Relaxed structures from a DFT study of the aqueous equilibrium C6H9NO6 ⇌ C6H8NO6⁻ + H⁺; ligand, in any protonation state: nitrilotriacetate

They can include metastable forms and fragments. Learned potentials proposed many of the starting structures.

A dissolved species (6 C, 9 H, 1 N and 6 O atoms, singlet), relaxed in B3LYP-D4 in a continuum of water:
22
pbc="F F F"
N -0.327 -0.368 0.005
C -1.581 -0.441 0.739
C -1.811 0.77 1.635
O -1.005 1.801 1.415
O -2.687 0.818 2.479
C -0.419 -0.621 -1.43
C -0.552 0.655 -2.257
O 0.269 1.65 -1.956
O -1.349 0.767 -3.174
C 0.824 -0.932 0.682
C 2.079 -0.111 0.475
O 2.135 0.924 -0.175
O 3.133 -0.631 1.085
H -2.426 -0.452 0.034
H -1.671 -1.347 1.361
H 0.499 -1.12 -1.781
H -1.263 -1.279 -1.684
H 1.046 -1.972 0.374
H 0.647 -0.961 1.768
H 3.922 -0.075 0.933
H -0.378 1.526 0.704
H 0.913 1.399 -1.235

A dissolved species (6 C, 9 H, 1 N and 6 O atoms, singlet), relaxed in B3LYP-D4 in a continuum of water:
22
pbc="F F F"
N -0.328 -0.354 -0.042
C -1.595 -0.52 0.654
C -1.842 0.563 1.697
O -1.023 1.606 1.637
O -2.739 0.507 2.518
C -0.396 -0.418 -1.499
C -0.511 0.954 -2.155
O 0.295 1.904 -1.701
O -1.281 1.184 -3.074
C 0.806 -1.014 0.574
C 2.078 -0.199 0.469
O 2.152 0.914 -0.034
O 3.123 -0.82 0.991
H -2.428 -0.438 -0.061
H -1.697 -1.5 1.15
H 0.526 -0.873 -1.896
H -1.237 -1.034 -1.851
H 1.01 -2.018 0.155
H 0.62 -1.157 1.65
H 3.924 -0.266 0.911
H -0.379 1.422 0.912
H 0.924 1.557 -1.007

A dissolved species (6 C, 9 H, 1 N and 6 O atoms, singlet), relaxed in B3LYP-D4 in a continuum of water:
22
pbc="F F F"
N -0.157 -0.021 0.098
C 0.718 -0.571 1.095
C 0.253 -1.849 1.788
O -0.912 -2.32 1.349
O 0.9 -2.391 2.668
C -1.246 0.812 0.527
C -0.875 2.276 0.779
O -1.567 3.009 1.467
O 0.224 2.736 0.202
C -0.084 -0.531 -1.24
C 0.904 0.235 -2.107
O 1.413 1.296 -1.78
O 1.15 -0.357 -3.268
H 1.707 -0.799 0.666
H 0.905 0.16 1.899
H -1.717 0.444 1.454
H -2.037 0.83 -0.24
H 0.198 -1.597 -1.266
H -1.063 -0.463 -1.744
H 1.764 0.182 -3.802
H 0.663 2.055 -0.381
H -1.141 -3.136 1.836

A dissolved species (6 C, 9 H, 1 N and 6 O atoms, singlet), relaxed in B3LYP-D4 in a continuum of water:
22
pbc="F F F"
N 0.038 -0.212 0.011
C -1.154 0.514 0.533
C -2.157 0.755 -0.575
O -3.322 1.161 -0.093
O -1.903 0.62 -1.754
C -0.208 -1.681 -0.197
C 0.649 -2.199 -1.369
O 1.172 -1.327 -2.11
O 0.712 -3.444 -1.49
C 1.248 0.022 0.849
C 1.841 1.386 0.571
O 2.778 1.695 1.455
O 1.514 2.084 -0.367
H -0.846 1.494 0.922
H -1.594 -0.062 1.357
H 0.001 -2.212 0.739
H -1.266 -1.822 -0.453
H 2.006 -0.731 0.595
H 0.986 -0.096 1.909
H -3.942 1.356 -0.823
H 0.26 0.143 -0.942
H 3.184 2.555 1.232

A dissolved species (6 C, 9 H, 1 N and 6 O atoms, singlet), relaxed in B3LYP-D4 in a continuum of water:
22
pbc="F F F"
N -0.009 -0.119 -0.098
C -0.816 0.875 -0.887
C -1.988 1.458 -0.086
O -2.095 1.148 1.14
O -2.734 2.231 -0.713
C -0.748 -1.425 0.111
C -0.859 -1.828 1.581
O -0.562 -2.95 1.95
O -1.333 -0.921 2.407
C 1.346 -0.343 -0.687
C 2.254 0.822 -0.353
O 3.349 0.819 -1.094
O 2.005 1.627 0.521
H -1.168 0.374 -1.798
H -0.153 1.701 -1.174
H -0.235 -2.212 -0.449
H -1.764 -1.317 -0.29
H 1.783 -1.244 -0.232
H 1.254 -0.501 -1.769
H 3.946 1.543 -0.821
H 0.165 0.329 0.817
H -1.636 -0.066 1.922

A dissolved species (6 C, 9 H, 1 N and 6 O atoms, singlet), relaxed in B3LYP-D4 in a continuum of water:
22
pbc="F F F"
N -0.031 -0.014 0.425
C 0.908 -0.937 1.155
C 1.149 -0.365 2.567
O 2.042 -0.919 3.246
O 0.402 0.59 2.91
C 0.685 0.983 -0.424
C -0.137 2.242 -0.599
O -1.113 2.514 0.07
O 0.369 3.017 -1.547
C -1.177 -0.689 -0.244
C -0.765 -1.629 -1.357
O -1.835 -2.178 -1.919
O 0.378 -1.859 -1.692
H 0.432 -1.921 1.251
H 1.843 -1.047 0.594
H 1.615 1.266 0.09
H 0.949 0.538 -1.389
H -1.858 0.073 -0.644
H -1.725 -1.257 0.52
H -0.429 0.531 1.228
H -0.139 3.85 -1.611
H -1.564 -2.791 -2.631

A dissolved species (6 C, 9 H, 1 N and 6 O atoms, singlet), relaxed in B3LYP-D4 in a continuum of water:
22
pbc="F F F"
N -0.26 -0.125 0.302
C 0.085 0.247 1.72
C -0.534 -0.808 2.661
O -1.341 -1.616 2.128
O -0.2 -0.743 3.864
C -0.828 0.982 -0.515
C 0.132 2.133 -0.733
O -0.433 3.072 -1.482
O 1.257 2.199 -0.285
C 0.818 -0.904 -0.372
C 0.247 -1.817 -1.437
O 1.203 -2.317 -2.206
O -0.934 -2.077 -1.543
H -0.36 1.224 1.947
H 1.171 0.315 1.839
H -1.148 0.585 -1.487
H -1.724 1.355 0.003
H 1.572 -0.226 -0.788
H 1.307 -1.54 0.379
H -1.041 -0.807 0.468
H 0.188 3.816 -1.611
H 0.823 -2.945 -2.851

A dissolved species (6 C, 9 H, 1 N and 6 O atoms, singlet), relaxed in B3LYP-D4 in a continuum of water:
22
pbc="F F F"
N 0.093 0.192 0.107
C -1.336 0.067 0.146
C -2.085 1.383 -0.039
O -1.563 2.467 -0.214
O -3.409 1.211 0.011
C 0.743 0.216 -1.172
C 1.165 -1.168 -1.64
O 1.166 -2.156 -0.921
O 1.552 -1.198 -2.908
C 0.776 0.593 1.306
C 1.103 -0.551 2.269
O 1.13 -1.778 1.774
O 1.352 -0.352 3.449
H -1.693 -0.625 -0.634
H -1.669 -0.367 1.103
H 1.659 0.829 -1.141
H 0.107 0.659 -1.957
H 0.208 1.34 1.885
H 1.743 1.061 1.056
H -3.861 2.067 -0.117
H 0.97 -1.793 0.789
H 1.848 -2.096 -3.152

A dissolved species (6 C, 9 H, 1 N and 6 O atoms, singlet), relaxed in B3LYP-D4 in a continuum of water:
22
pbc="F F F"
N 0.082 -0.186 -0.38
C -0.868 -0.387 0.752
C -2.287 -0.058 0.34
O -2.642 0.094 -0.811
O -3.091 0.003 1.392
C 0.342 1.242 -0.731
C 1.096 2.08 0.282
O 1.238 3.273 0.113
O 1.58 1.408 1.316
C 1.305 -1.057 -0.274
C 1.061 -2.333 -1.107
O 1.911 -3.242 -0.992
O 0.04 -2.321 -1.847
H -0.844 -1.449 1.035
H -0.556 0.204 1.62
H -0.619 1.732 -0.931
H 0.919 1.249 -1.666
H 2.161 -0.517 -0.697
H 1.513 -1.291 0.775
H -0.384 -0.616 -1.217
H -4.012 0.16 1.105
H 2.054 2.011 1.922

A dissolved species (6 C, 9 H, 1 N and 6 O atoms, singlet), relaxed in B3LYP-D4 in a continuum of water:
22
pbc="F F F"
N 0.134 0.146 0.135
C 0.275 0.713 1.448
C -0.751 0.218 2.471
O -0.979 0.824 3.506
O -1.379 -0.916 2.203
C -0.775 0.77 -0.783
C -0.191 1.966 -1.527
O -1.072 2.503 -2.375
O 0.937 2.396 -1.382
C 1.084 -0.797 -0.381
C 0.559 -2.225 -0.361
O 1.317 -3.071 -1.045
O -0.451 -2.568 0.235
H 0.207 1.813 1.442
H 1.263 0.464 1.869
H -1.127 0.052 -1.542
H -1.682 1.121 -0.262
H 1.39 -0.563 -1.414
H 2.01 -0.796 0.218
H -1.057 -1.335 1.357
H -0.67 3.264 -2.836
H 0.961 -3.979 -0.976

A dissolved species with 12 outer waters (6 C, 33 H, 1 N and 18 O atoms, singlet), relaxed in B3LYP-D4 in a continuum of water:
58
pbc="F F F"
N 1.546 1.339 -0.52
C 2.424 1.073 0.593
C 2.073 -0.113 1.491
O 1.05 -0.831 1.097
O 2.735 -0.351 2.5
C 0.258 1.904 -0.175
C 0.268 3.427 -0.16
O -0.381 4.079 0.656
O 0.983 4.038 -1.078
C 1.612 0.444 -1.648
C 1.419 1.162 -2.969
O 1.516 2.379 -3.103
O 1.145 0.345 -3.963
H 3.45 0.894 0.231
H 2.482 1.956 1.25
H -0.117 1.564 0.801
H -0.504 1.614 -0.917
H 2.616 -0.006 -1.699
H 0.9 -0.397 -1.61
H 1.06 0.833 -4.852
H 1.361 3.382 -1.737
H 0.794 -1.612 1.733
O 2.405 -2.489 4.239
H 2.603 -1.736 3.635
H 3.134 -3.116 4.11
O -0.361 6.885 0.546
H -0.343 5.903 0.546
H 0.238 7.137 -0.172
O 0.87 1.487 -6.29
H 0.917 2.455 -6.232
H 1.589 1.241 -6.895
O -2.84 0.187 1.849
H -2.425 -0.098 1.008
H -2.468 1.075 2.052
O -1.265 -3.676 0.325
H -1.432 -2.722 0.113
H -0.587 -3.628 1.028
O 0.268 -2.761 2.556
H -0.575 -2.444 2.983
H 0.947 -2.846 3.267
O -2.133 -1.935 3.478
H -2.666 -2.66 3.077
H -2.368 -1.136 2.946
O -1.183 -1.443 -3.012
H -0.805 -2.34 -2.842
H -0.46 -0.935 -3.419
O -1.483 -1.013 -0.294
H -0.589 -0.804 0.032
H -1.401 -1.032 -1.279
O -0.285 -3.971 -2.27
H -0.556 -3.96 -1.321
H 0.681 -4.043 -2.254
O -1.882 2.705 2.59
H -1.374 3.205 1.913
H -2.612 3.292 2.839
O -3.357 -4.064 2.122
H -4.203 -3.85 1.7
H -2.687 -3.995 1.401

A dissolved species with 12 outer waters (6 C, 33 H, 1 N and 18 O atoms, singlet), relaxed in B3LYP-D4 in a continuum of water:
58
pbc="F F F"
N -0.082 0.399 0.083
C 0.733 -0.355 0.993
C 0.064 -1.546 1.677
O -1.167 -1.786 1.289
O 0.667 -2.206 2.52
C -1.008 1.344 0.639
C -0.408 2.718 0.928
O -0.901 3.475 1.764
O 0.646 3.091 0.242
C -0.189 -0.039 -1.279
C 0.78 0.669 -2.217
O 1.396 1.682 -1.87
O 0.875 0.128 -3.399
H 1.624 -0.751 0.479
H 1.117 0.287 1.802
H -1.458 0.989 1.579
H -1.843 1.524 -0.059
H -0.018 -1.124 -1.376
H -1.199 0.146 -1.682
H 1.529 0.619 -4.08
H 0.921 2.415 -0.454
H -1.605 -2.554 1.782
O 4.286 -0.631 -5.674
H 5.004 -0.664 -5.024
H 3.843 -1.517 -5.617
O -0.217 -4.449 3.867
H 0.165 -3.642 3.448
H -0.197 -4.275 4.821
O 2.383 1.202 -5.081
H 3.116 0.56 -5.283
H 2.8 1.968 -4.619
O -1.264 0.096 4.591
H -2.016 -0.533 4.442
H -1.075 0.046 5.539
O 3.126 3.233 -3.402
H 4.017 3.193 -3.023
H 2.559 2.728 -2.776
O 3.002 -3.038 -5.531
H 2.632 -3.28 -6.393
H 2.22 -2.937 -4.933
O -2.632 2.337 3.677
H -2.081 1.616 4.065
H -2.049 2.772 3.019
O -4.281 0.613 2.313
H -3.892 0.496 1.433
H -3.706 1.292 2.751
O 0.937 -2.689 -3.757
H 0.071 -3.002 -4.06
H 0.824 -1.726 -3.623
O -3.458 -1.435 4.015
H -3.202 -2.234 3.509
H -3.809 -0.799 3.349
O -2.45 -3.654 2.605
H -2.913 -4.336 2.096
H -1.744 -4.114 3.132
O 0.16 6.051 2.071
H -0.414 6.479 2.724
H -0.214 5.148 1.966

A dissolved species with 12 outer waters (6 C, 33 H, 1 N and 18 O atoms, singlet), relaxed in B3LYP-D4 in a continuum of water:
58
pbc="F F F"
N 0.141 -0.114 -1.414
C 1.184 -0.39 -0.467
C 0.826 -1.325 0.685
O -0.389 -1.796 0.671
O 1.659 -1.574 1.563
C -0.885 0.822 -1.054
C -0.573 2.282 -1.38
O -1.236 3.202 -0.91
O 0.428 2.535 -2.196
C 0.01 -0.968 -2.558
C 0.873 -0.524 -3.734
O 1.406 0.591 -3.755
O 0.974 -1.404 -4.688
H 2.059 -0.83 -0.972
H 1.552 0.539 0.002
H -1.118 0.789 0.023
H -1.826 0.59 -1.577
H 0.265 -2.016 -2.33
H -1.031 -0.977 -2.922
H 1.546 -1.099 -5.504
H 0.824 1.7 -2.59
H -0.641 -2.341 1.518
O -3.465 2.401 5.052
H -3.061 2.178 4.175
H -2.989 3.187 5.36
O -1.152 -3.041 2.763
H -0.312 -3.356 3.171
H -1.443 -2.272 3.315
O 4.61 -2.32 -6.845
H 4.56 -2.993 -7.543
H 4.752 -2.827 -6.03
O 0.887 -0.017 3.887
H 1.248 -0.621 3.212
H -0.042 -0.323 4.015
O 1.458 -3.579 3.491
H 1.626 -2.924 2.777
H 1.808 -4.418 3.155
O -1.79 -0.741 4.054
H -2.113 -0.008 3.479
H -2.185 -0.558 4.94
O 2.337 -0.763 -6.736
H 2.642 0.16 -6.567
H 3.155 -1.317 -6.774
O -3.602 2.498 0.377
H -4.114 3.305 0.54
H -2.788 2.799 -0.091
O -2.957 0.077 6.42
H -3.14 0.969 6.029
H -2.302 0.236 7.116
O -2.398 1.579 2.678
H -2.89 1.868 1.872
H -1.464 1.867 2.528
O 0.268 2.198 2.375
H 0.531 2.008 1.462
H 0.578 1.416 2.9
O 2.919 1.743 -5.775
H 2.416 2.474 -6.167
H 2.367 1.423 -5.027
